Relaxed structures: P63/mmc Ti2InN(0001) on Fm-3m Cu(100)

5 cells of Ti2InN(0001) on 6 of Cu(100), with [1-100] along [011]; the film is strained by −1.2% and −4.9% in the plane and +2.1% along its normal. The learned potential PET-MAD placed the film on the substrate, for up to three pairs of terminations. DFT then relaxed up to 6 Å on each side of the interface, with the rest of the substrate held and the rest of the film rigid, and the same atoms of each slab alone.

The interface (42 Cu, 10 In, 10 N and 20 Ti atoms), relaxed in r2SCAN+rVV10:
82
Lattice="-5.0479 0 0 -2.5239 -7.5718 0 0 0 38.4" pbc="T T F"
Cu -5.048 -5.049 6.964
Cu -2.524 -5.049 6.964
Cu -5.048 -2.525 6.964
Cu -2.524 -2.525 6.964
Cu -5.048 -0.001 6.964
Cu -2.524 -0.001 6.964
Cu -6.311 -6.311 8.682
Cu -3.787 -6.311 8.682
Cu -3.787 -3.787 8.682
Cu -1.263 -3.787 8.682
Cu -3.787 -1.263 8.682
Cu -1.263 -1.263 8.682
Cu -5.047 -7.571 10.459
Cu -2.523 -7.571 10.459
Cu -5.047 -5.047 10.459
Cu -2.523 -5.047 10.459
Cu -5.047 -2.523 10.459
Cu -2.523 -2.523 10.459
Cu -6.31 -6.31 12.213
Cu -3.786 -6.31 12.213
Cu -3.786 -3.786 12.213
Cu -1.262 -3.786 12.213
Cu -3.786 -1.262 12.213
Cu -1.262 -1.262 12.213
Cu -2.533 -7.571 13.988
Cu -5.042 -5.048 13.994
Cu -2.526 -5.046 13.992
Cu -5.052 -2.524 13.991
Cu -2.517 -2.525 13.995
Cu -2.512 -0.002 13.996
Cu -6.312 -6.312 15.737
Cu -3.791 -1.262 15.736
Cu -3.776 -6.309 15.793
Cu -6.304 -3.786 15.767
Cu -3.782 -3.786 15.764
Cu -1.252 -1.262 15.794
Cu -5.065 -5.086 17.543
Cu -2.543 -2.492 17.541
Cu -2.561 -0.005 17.538
Cu -7.522 -7.566 17.568
Cu -2.498 -5.015 17.554
Cu -5.019 -2.552 17.557
Ti -3.833 -7.553 19.716
Ti -6.365 -6.073 19.676
Ti -3.835 -4.471 19.692
Ti -1.312 -3.065 19.694
Ti -3.842 -1.468 19.676
N -3.015 -6.028 20.835
N -5.538 -1.507 20.834
N -5.531 -7.554 20.871
N -5.531 -4.54 20.857
N -3.008 -2.996 20.859
Ti -7.226 -7.549 21.994
Ti -4.697 -6.031 21.994
Ti -2.176 -4.528 21.992
Ti -4.7 -2.999 21.994
Ti -2.173 -1.497 21.993
In -3.885 -7.552 24.409
In -6.409 -6.038 24.409
In -3.885 -4.524 24.409
In -1.361 -3.009 24.409
In -3.885 -1.495 24.409
Ti -7.245 -7.555 26.786
Ti -4.721 -6.04 26.786
Ti -2.197 -4.526 26.786
Ti -4.721 -3.012 26.786
Ti -2.197 -1.497 26.786
N -5.555 -7.554 27.944
N -3.031 -6.04 27.944
N -5.555 -4.526 27.944
N -3.031 -3.011 27.944
N -0.507 -1.497 27.944
Ti -3.865 -7.555 29.086
Ti -6.388 -6.041 29.086
Ti -3.865 -4.527 29.086
Ti -1.341 -3.012 29.086
Ti -3.865 -1.498 29.086
In -7.231 -7.552 31.561
In -4.708 -6.038 31.561
In -2.184 -4.524 31.561
In -4.708 -3.009 31.561
In -2.184 -1.495 31.561

The strained slab of P63/mmc Ti2InN(0001) alone (10 In, 10 N and 20 Ti atoms), relaxed in r2SCAN+rVV10:
40
Lattice="-5.0479 0 0 -2.5239 -7.5718 0 0 0 25.6" pbc="T T F"
Ti -3.818 -7.556 6.864
Ti -6.342 -6.042 6.864
Ti -3.818 -4.527 6.864
Ti -1.294 -3.013 6.864
Ti -3.818 -1.498 6.864
N -5.504 -7.553 8.007
N -2.98 -6.039 8.007
N -5.503 -4.524 8.007
N -2.98 -3.01 8.007
N -5.503 -1.496 8.007
Ti -7.189 -7.551 9.146
Ti -4.665 -6.036 9.146
Ti -2.141 -4.522 9.146
Ti -4.665 -3.007 9.146
Ti -2.141 -1.493 9.146
In -3.848 -7.551 11.562
In -6.371 -6.037 11.562
In -3.847 -4.523 11.562
In -1.324 -3.008 11.562
In -3.847 -1.494 11.562
Ti -7.208 -7.554 13.939
Ti -4.684 -6.039 13.939
Ti -2.16 -4.525 13.939
Ti -4.684 -3.011 13.939
Ti -2.16 -1.496 13.939
N -5.518 -7.553 15.097
N -2.994 -6.039 15.097
N -5.518 -4.524 15.097
N -2.994 -3.01 15.097
N -5.518 -1.496 15.097
Ti -3.827 -7.554 16.24
Ti -6.351 -6.04 16.24
Ti -3.827 -4.526 16.24
Ti -1.304 -3.011 16.24
Ti -3.827 -1.497 16.24
In -7.194 -7.551 18.714
In -4.67 -6.037 18.714
In -2.147 -4.523 18.714
In -4.67 -3.008 18.714
In -2.147 -1.494 18.714
